Relaxed surfaces of Dy9H11S8 (R-3m)

Miller indices refer to the conventional cell with roughly a = 11.2 Å, c = 22.1 Å. A slab's termination, or an adsorbate's site, needn't be the most stable one. Unless it was free, the lattice is the bulk crystal's, which may come from another functional.

A (10-11) slab (36 Dy, 44 H and 32 S atoms), relaxed in r2SCAN+rVV10:
112
Lattice="9.8879 0 0 -3.6521 9.1887 0 0 0 33.0364" pbc="T T F"
H 2.761 0.266 7.796
S 1.923 3.24 7.842
H 4.994 3.486 7.786
H 6.836 6.466 7.826
H 9.659 0.085 8.48
Dy 4.037 1.743 8.786
Dy -1.639 7.812 8.907
Dy 6.365 4.637 8.956
S 7.041 1.961 9.072
S 1.278 8.039 9.126
S -0.838 5.081 9.226
Dy -0.051 2.299 9.408
Dy 1.888 5.283 9.512
Dy 4.083 8.579 9.507
H 3.529 6.567 10.106
H 9.105 0.571 10.496
H 1.248 3.609 10.521
S 2.035 0.858 10.633
S 4.22 3.863 10.576
S 6.193 6.992 10.612
H 4.865 1.167 10.784
H -0.913 7.336 10.844
H 6.966 4.211 10.9
H 2.174 5.288 11.691
Dy 6.284 2.416 11.807
Dy 0.478 8.593 11.829
Dy -1.579 5.59 11.898
S -0.774 2.81 12.114
S 3.34 8.821 12.081
Dy 2.107 3.088 12.34
Dy 4.162 6.072 12.261
Dy 9.84 0.048 12.386
H 0.438 6.391 12.442
H 1.357 1.342 13.348
H 3.436 4.391 13.322
H 5.488 7.433 13.321
S 4.199 1.658 13.606
S 6.23 4.672 13.615
S -1.625 7.824 13.606
H 6.994 1.941 13.787
H -0.834 5.051 13.811
H 1.24 8.092 13.767
Dy 6.355 0.184 14.777
Dy 8.399 3.203 14.771
Dy 0.483 6.39 14.773
S 9.165 0.486 15.031
S 1.294 3.631 15.012
S 3.343 6.645 14.99
Dy 2.044 0.855 15.307
Dy 4.077 3.95 15.35
Dy 6.187 6.979 15.296
H 7.063 1.899 16.065
H 3.421 2.171 16.29
H 5.479 5.221 16.293
H -2.291 8.262 16.295
S -1.609 5.497 16.521
S 0.541 8.648 16.516
H -0.838 2.786 16.747
H 1.223 5.884 16.742
H 3.34 8.925 16.743
H 5.408 3.058 16.972
Dy 8.395 1.007 17.686
Dy 0.54 4.102 17.73
Dy 2.632 7.167 17.74
S 1.289 1.326 18.024
S 3.307 4.471 18.006
S 5.476 7.501 18.047
Dy 4.073 1.754 18.265
Dy 6.117 4.773 18.26
Dy -1.551 7.756 18.263
H 5.478 3.016 19.249
H -0.235 9.095 19.225
H -2.308 6.054 19.269
S 6.241 0.285 19.422
S 8.272 3.299 19.43
S 0.557 6.322 19.431
H 9.035 0.566 19.715
H 1.227 3.615 19.688
H 3.331 6.713 19.716
H -1.506 7.755 20.594
Dy 0.476 1.869 20.696
Dy 2.631 4.909 20.651
Dy 4.658 8.073 20.776
S 3.358 2.146 20.923
S 5.48 5.325 20.955
Dy 0.511 8.556 21.138
Dy 6.187 2.541 21.229
Dy -1.546 5.552 21.208
H -3.243 8.857 21.345
H 5.506 0.746 22.136
H -0.156 6.81 22.192
H 7.606 3.79 22.253
S 0.549 4.098 22.403
S 2.626 7.153 22.425
S 8.251 1.094 22.46
H 1.336 1.348 22.515
H 3.367 4.386 22.54
H 5.29 7.578 22.931
Dy 4.736 5.566 23.529
Dy -2.956 8.863 23.524
Dy 2.635 2.658 23.628
S -0.231 9.064 23.81
S -2.347 6.107 23.91
S 5.431 2.996 23.965
Dy 6.107 0.32 24.081
Dy 0.571 6.334 24.129
Dy 8.434 3.214 24.251
H 2.812 4.871 24.556
H 7.477 1.471 25.25
S 0.661 1.717 25.195
H -0.178 4.691 25.24
H 1.984 7.68 25.21

A (10-11) slab (36 Dy, 44 H and 32 S atoms), relaxed in r2SCAN+rVV10 with the first 58 atoms held:
112
Lattice="9.8879 0 0 -3.6521 9.1887 0 0 0 32.8058" pbc="T T F"
Dy -1.56 5.577 11.9
Dy 0.477 8.579 11.9
S -0.757 2.815 12.094
S 3.341 8.853 12.094
Dy 9.837 0.035 12.337
Dy 2.107 3.089 12.289
Dy 4.144 6.09 12.289
H 0.452 6.403 12.526
H 1.356 1.333 13.309
H 3.42 4.39 13.315
H 5.497 7.436 13.309
S 4.191 1.666 13.617
S 6.236 4.679 13.617
S -1.635 7.82 13.601
H 6.999 1.961 13.814
H -0.836 5.047 13.814
H 1.237 8.101 13.814
Dy 6.363 0.19 14.783
Dy 8.409 3.206 14.783
Dy 0.477 6.387 14.79
S 9.168 0.489 15.009
S 1.292 3.629 15.001
S 3.341 6.648 15.001
Dy 2.032 0.863 15.293
Dy 4.062 3.953 15.35
Dy 6.185 6.981 15.293
H 7.08 1.905 16.083
H 3.405 2.174 16.288
H 5.473 5.222 16.288
H -2.296 8.268 16.281
S -1.608 5.491 16.518
S 0.539 8.654 16.518
H -0.821 2.782 16.749
H 3.347 8.924 16.749
H 1.228 5.877 16.755
H 5.391 3.052 16.953
Dy 8.409 1.003 17.687
Dy 0.551 4.094 17.744
Dy 2.635 7.164 17.744
S 1.292 1.328 18.035
S 3.304 4.468 18.027
S 5.479 7.498 18.035
Dy -1.545 7.759 18.246
Dy 4.062 1.751 18.254
Dy 6.109 4.767 18.254
H 5.473 2.996 19.222
H -2.305 6.044 19.222
H -0.233 9.099 19.222
S 6.236 0.278 19.419
S 8.28 3.291 19.419
S 0.567 6.326 19.436
H 9.052 0.567 19.721
H 1.228 3.623 19.727
H 3.322 6.71 19.727
H -1.521 7.742 20.51
Dy 0.477 1.868 20.748
Dy 2.635 4.922 20.7
Dy 4.676 8.056 20.748
H 2.842 0.224 7.822
H 4.999 3.318 7.779
H 7.077 6.465 7.822
S 1.96 3.058 7.877
S 4.118 6.238 7.877
H 9.692 0.133 8.467
Dy 4.12 1.637 8.853
Dy 6.236 4.755 8.853
Dy -1.554 7.765 8.936
S 7.021 1.946 9.081
S -0.794 5.059 9.256
S 1.241 8.058 9.256
Dy -0.09 2.255 9.377
Dy 2.055 5.315 9.364
Dy 4.107 8.44 9.377
H 1.323 3.581 10.408
H 3.397 6.636 10.408
H 9.101 0.534 10.463
S 4.221 3.846 10.611
S 2.04 0.835 10.662
S 6.214 6.985 10.662
H 4.863 1.156 10.864
H 6.957 4.243 10.864
H -0.894 7.317 10.922
H 2.131 5.264 11.683
Dy 6.314 2.425 11.751
S 3.347 2.119 20.978
S 5.503 5.296 20.978
Dy -1.513 5.544 21.114
Dy 0.525 8.547 21.114
Dy 6.214 2.493 21.171
H -3.184 8.871 21.335
H 5.523 0.72 22.193
H 7.607 3.79 22.193
H -0.183 6.835 22.219
S 8.323 1.062 22.546
S 0.571 4.089 22.495
S 2.646 7.148 22.495
H 3.421 4.389 22.557
H 1.238 1.438 22.777
H 5.357 7.508 22.777
Dy -2.912 8.686 23.392
Dy 2.805 2.684 23.541
Dy 4.778 5.591 23.541
S -2.328 6.07 23.944
S -0.265 9.11 23.944
S 5.491 2.984 23.976
Dy 6.191 0.287 24.138
Dy 8.256 3.33 24.138
Dy 0.558 6.332 24.147
H 2.916 4.731 24.594
H 7.609 1.547 25.272
H -0.152 4.547 25.259
H 1.954 7.651 25.259

A (01-12) slab (36 Dy, 44 H and 32 S atoms), relaxed in r2SCAN+rVV10 with the first 44 atoms held:
112
Lattice="9.8879 0 0 0 11.1049 0 0 0 29.9872" pbc="T T F"
Dy 8.946 5.552 12.839
H 3.93 0 12.865
Dy 8.87 1.855 12.863
H 3.94 3.688 12.86
H 3.94 7.417 12.86
Dy 8.87 9.25 12.863
S 6.803 0 13.218
S 1.864 5.552 13.213
S 1.827 1.824 13.305
S 6.775 3.732 13.31
S 6.775 7.373 13.31
S 1.827 9.281 13.305
Dy 4.691 1.814 13.641
Dy 4.691 9.291 13.641
H 9.558 0 13.7
H 9.583 3.711 13.664
Dy 4.616 5.552 13.683
H 9.583 7.394 13.664
H 4.715 0 14.996
H 9.664 5.552 14.991
Dy 1.105 3.73 15.242
Dy 1.105 7.375 15.242
H 6.003 1.846 15.298
H 5.988 5.552 15.329
H 6.003 9.259 15.298
Dy 1.023 0 15.389
S 8.819 1.911 15.711
S 3.875 3.648 15.711
S 3.875 7.456 15.711
S 8.819 9.194 15.711
Dy 6.728 0 16.033
H 1.748 1.846 16.123
H 1.763 5.552 16.092
H 1.748 9.259 16.123
Dy 6.646 3.73 16.18
Dy 6.646 7.375 16.18
H 3.036 0 16.426
H 7.975 5.552 16.43
H 8.081 0 17.722
Dy 3.135 5.552 17.739
Dy 3.06 1.814 17.781
H 8.056 3.711 17.757
H 8.056 7.394 17.757
Dy 3.06 9.291 17.781
H 4.465 0 6.88
H 0.508 0 7.838
H 9.55 3.86 7.821
H 9.55 7.245 7.821
Dy 4.568 1.703 8.247
S 2.497 3.6 8.215
S 2.497 7.505 8.215
Dy 4.568 9.402 8.247
S 7.316 1.859 8.416
Dy 4.431 5.552 8.391
S 7.316 9.245 8.416
H 5.348 3.697 8.621
H 5.348 7.408 8.621
Dy 0.117 1.957 8.788
Dy 0.511 5.552 8.766
Dy 0.117 9.148 8.788
H 6.657 5.552 8.916
H 3.166 0 8.987
H 5.365 0 8.976
H 1.792 1.806 10.263
H 1.897 5.552 10.329
H 1.792 9.299 10.263
Dy 6.83 0 10.445
Dy 6.738 3.705 10.421
Dy 6.738 7.4 10.421
S 9.589 0 10.779
S 9.58 3.755 10.769
S 9.58 7.35 10.769
S 4.635 1.879 10.873
S 4.604 5.552 10.911
S 4.635 9.226 10.873
H 7.486 5.552 11.144
Dy 2.513 0 11.242
H 7.486 1.887 11.232
H 7.486 9.218 11.232
Dy 2.492 3.657 11.278
Dy 2.492 7.448 11.278
S 0.976 3.71 18.021
S 0.976 7.395 18.021
S 0.92 0 18.121
S 5.894 1.808 18.078
S 5.894 9.297 18.078
S 5.859 5.552 18.155
H 3.812 0 18.602
H 3.836 3.678 18.552
Dy 8.638 5.552 18.593
H 3.836 7.427 18.552
Dy 8.69 1.865 18.667
Dy 8.69 9.24 18.667
H 0.349 5.552 19.911
Dy 5.303 0 20.224
H 0.285 1.899 20.247
Dy 5.302 3.704 20.205
Dy 5.302 7.401 20.205
H 0.285 9.205 20.247
S 8.138 3.73 20.535
S 3.141 5.552 20.515
S 8.138 7.375 20.535
S 8.168 0 20.58
Dy 1.022 0 20.704
S 3.037 1.866 20.655
S 3.037 9.239 20.655
Dy 1 3.848 20.77
Dy 1 7.257 20.77
H 5.802 1.843 21.139
H 5.794 5.552 21.148
H 5.802 9.261 21.139
H 0.702 5.552 22.109

A (02-21) slab (54 Dy, 66 H and 48 S atoms), relaxed in r2SCAN+rVV10 with the first 84 atoms held:
168
Lattice="11.1049 0 0 -5.5524 15.3928 0 0 0 31.3167" pbc="T T F"
H -1.841 10.343 12.392
H 1.841 10.343 12.392
H 5.552 10.304 12.373
S 5.552 0.588 12.506
S 1.821 0.657 12.574
S 9.284 0.657 12.574
H 0 6.389 12.638
H 3.707 6.417 12.658
H 7.398 6.417 12.658
H 5.552 3.27 13.077
Dy 5.552 13.915 13.192
Dy -1.855 13.994 13.178
Dy 1.855 13.994 13.178
S 1.904 4.349 13.307
S 9.201 4.349 13.307
Dy 3.697 10.097 13.436
Dy 7.407 10.097 13.436
Dy 0 10.175 13.421
H 5.552 5.427 13.536
H 0 2.309 13.976
H 3.707 2.281 13.956
H 7.398 2.281 13.956
S -1.821 8.041 14.039
S 1.821 8.041 14.039
S 5.552 8.11 14.108
H -3.711 13.748 14.221
H 3.711 13.748 14.221
H 0 13.787 14.24
Dy 0 5.965 14.738
Dy 3.739 6.05 14.74
Dy 7.366 6.05 14.74
Dy 5.552 1.993 14.946
S 5.552 11.626 14.856
S -1.824 11.702 14.919
S 1.824 11.702 14.919
Dy 1.822 2.135 15.037
Dy 9.282 2.135 15.037
H 5.552 14.308 15.427
H 0 9.642 15.532
H 3.688 9.631 15.532
H 7.417 9.631 15.532
S 3.641 0 15.658
S 7.464 0 15.658
H -1.865 5.762 15.784
H 1.865 5.762 15.784
H 5.552 5.751 15.784
H 0 1.085 15.889
Dy -3.73 13.258 16.279
Dy 3.73 13.258 16.279
S 3.728 3.691 16.397
S 7.377 3.691 16.397
Dy 0 13.4 16.37
S 0 3.767 16.46
Dy -1.814 9.342 16.577
Dy 1.814 9.342 16.577
Dy 5.552 9.428 16.578
H 1.841 1.645 17.096
H 5.552 1.606 17.076
H 9.263 1.645 17.096
S 0 7.283 17.209
S 3.732 7.352 17.277
S 7.373 7.352 17.277
H 5.552 13.084 17.341
H -1.846 13.112 17.361
H 1.846 13.112 17.361
H 0 9.965 17.78
Dy 5.552 5.217 17.895
Dy -1.855 5.296 17.881
Dy 1.855 5.296 17.881
S -3.648 11.044 18.01
S 3.648 11.044 18.01
Dy 3.697 1.399 18.139
Dy 7.407 1.399 18.139
Dy 0 1.478 18.124
H 0 12.122 18.24
H -1.846 8.976 18.659
H 1.846 8.976 18.659
H 5.552 9.004 18.679
S -3.732 14.736 18.742
S 3.732 14.736 18.742
S 0 14.804 18.811
H 0 5.089 18.944
H 3.711 5.05 18.924
H 7.394 5.05 18.924
H 0 3.699 7.576
H 3.714 3.732 7.592
H 7.392 3.732 7.592
Dy 1.857 3.465 8.802
Dy 5.553 3.462 8.803
Dy 9.248 3.465 8.802
H 0 10.781 9.107
H -3.67 11.113 9.086
H 3.67 11.112 9.086
S 3.668 1.33 9.255
S 7.437 1.33 9.255
S 0 1.415 9.305
H 5.552 13.693 9.258
S 0 4.999 10.129
S 3.742 5.009 10.213
S 7.363 5.009 10.213
Dy -3.837 14.868 10.153
Dy 3.837 14.868 10.153
Dy 0 14.987 10.172
Dy 5.553 10.83 10.28
Dy -1.833 10.751 10.382
Dy 1.833 10.751 10.382
H 1.853 2.937 10.812
H 5.553 2.887 10.808
H 9.253 2.937 10.812
S 3.633 8.728 10.853
S 7.472 8.728 10.853
H -1.903 14.396 10.886
H 1.903 14.396 10.886
H 0 7.705 11.004
H 0 9.887 11.204
H 5.552 14.573 11.198
S 0 12.559 11.543
Dy -1.815 6.582 11.622
Dy 1.815 6.582 11.622
S -3.702 12.444 11.632
S 3.702 12.444 11.632
Dy 5.552 6.718 11.706
Dy 3.722 2.703 11.897
Dy 7.383 2.703 11.897
Dy 0 2.783 11.894
S 5.552 2.915 19.505
S 1.839 3.005 19.498
S 9.266 3.005 19.498
Dy 5.552 12.715 19.495
Dy -1.819 12.764 19.485
Dy 1.819 12.764 19.485
Dy 0 8.687 19.707
Dy 3.735 8.837 19.788
Dy 7.37 8.837 19.788
H 5.552 5.56 20.025
H 0 0.94 20.145
H 3.66 0.93 20.162
H 7.445 0.93 20.162
S -1.927 6.715 20.361
S 1.927 6.715 20.361
H 5.552 7.772 20.356
H -3.703 12.48 20.486
H 0 12.469 20.481
H 3.703 12.48 20.486
Dy 0 4.544 21.024
Dy 3.726 4.467 21.068
Dy 7.379 4.467 21.068
S -1.817 10.412 21.098
S 1.817 10.412 21.098
S 5.552 10.479 21.185
Dy 1.842 0.811 21.276
Dy 9.263 0.811 21.276
Dy 5.552 0.808 21.353
H 0 2.203 21.9
S -1.855 14.061 21.942
S 1.855 14.061 21.942
S 5.552 14.135 21.974
H 1.798 4.484 22.099
H 9.306 4.485 22.099
H 5.552 4.855 22.141
Dy 0 12.038 22.521
Dy -3.695 12.082 22.536
Dy 3.695 12.082 22.536
S 3.643 2.237 22.589
S 7.462 2.237 22.589
H -1.849 11.749 23.705
H 1.849 11.749 23.706
H 5.552 11.823 23.729

A (0001) slab (36 Dy, 44 H and 32 S atoms), relaxed in r2SCAN+rVV10 with the first 48 atoms held:
112
Lattice="11.1049 0 0 -5.5524 9.6171 0 0 0 30.3953" pbc="T T F"
H 5.552 3.206 12.543
Dy 0 4.317 13.235
Dy -1.814 7.459 13.235
Dy 1.814 7.459 13.235
Dy 1.855 1.071 13.319
Dy 9.25 1.071 13.319
H 3.711 2.143 13.342
H 7.394 2.143 13.342
H 0 2.153 13.3
H -1.846 5.346 13.31
H 1.846 5.346 13.31
H 5.552 5.332 13.342
Dy 5.552 7.475 13.319
H -3.688 8.54 13.3
H 0 8.543 13.31
H 3.688 8.54 13.3
Dy 5.552 1.101 13.393
Dy 3.73 4.258 13.393
Dy 7.375 4.258 13.393
H 0 6.411 14.095
S 0 0 15.11
S -1.824 3.252 15.198
S 1.824 3.252 15.198
S -3.648 6.411 15.198
S 3.648 6.411 15.198
S -1.824 9.571 15.198
S 1.824 9.571 15.198
S 5.552 3.206 15.285
H 0 6.411 16.3
Dy 0 2.104 17.003
Dy -3.73 8.565 17.003
Dy 3.73 8.565 17.003
H 1.841 1.063 17.053
H 5.552 1.052 17.095
H 9.263 1.063 17.053
Dy 3.697 2.135 17.076
Dy 7.407 2.135 17.076
H 0 4.28 17.085
H 3.688 4.282 17.095
H 7.417 4.282 17.095
Dy 5.552 5.348 17.076
H -1.846 7.477 17.085
H 1.846 7.477 17.085
H 5.552 7.491 17.053
Dy -1.814 5.364 17.16
Dy 1.814 5.364 17.16
Dy 0 8.506 17.16
H 0 0 17.852
S 0 6.411 7.734
S 3.54 0.109 7.844
S 9.241 3.011 7.844
S 3.877 6.497 7.844
H 0 0 8.695
H 5.783 1.03 9.17
H 3.553 4.094 9.17
H 7.322 4.493 9.17
H 0.192 4.138 9.391
Dy -1.687 5.244 9.381
Dy 1.855 5.534 9.381
H -2.065 7.382 9.391
H 1.873 7.714 9.391
Dy -0.168 8.456 9.381
H 9.14 0.902 9.46
H 1.764 1.251 9.46
H 5.754 7.464 9.46
Dy -0.153 2.043 9.643
Dy 3.757 1.994 9.6
Dy 7.499 2.257 9.6
Dy 5.401 5.366 9.6
Dy 3.859 8.463 9.643
Dy -3.707 8.728 9.643
H 5.552 3.206 9.797
S 0 6.411 11.32
S 0 0 11.527
S 3.754 0.038 11.463
S 7.359 0.062 11.452
S 1.926 3.213 11.452
S 9.195 3.232 11.463
S 3.709 6.347 11.463
S 7.372 6.342 11.452
S -1.807 3.144 18.944
S 1.799 3.168 18.932
S 5.552 3.206 18.869
S -3.709 6.475 18.932
S 3.733 6.48 18.944
S -1.926 9.61 18.944
S 1.91 9.591 18.932
S 0 6.411 19.075
H 0 0 20.598
Dy 9.158 0.949 20.795
Dy 1.795 1.211 20.795
Dy 5.705 1.163 20.752
Dy 3.707 4.095 20.752
Dy 7.246 4.359 20.752
Dy 5.704 7.457 20.795
H 3.789 1.955 20.935
H 7.518 2.304 20.935
H 5.351 5.359 20.935
Dy 0.168 4.366 21.014
H -1.873 5.108 21.004
H 2.065 5.441 21.004
Dy -1.855 7.289 21.014
Dy 1.687 7.579 21.014
H -0.192 8.685 21.004
H -0.23 2.176 21.225
H 3.783 8.33 21.225
H -3.553 8.729 21.225
H 5.552 3.206 21.7
S 7.416 0.194 22.551
S 2.013 3.097 22.551
S 7.228 6.326 22.551
S 0 6.411 22.661
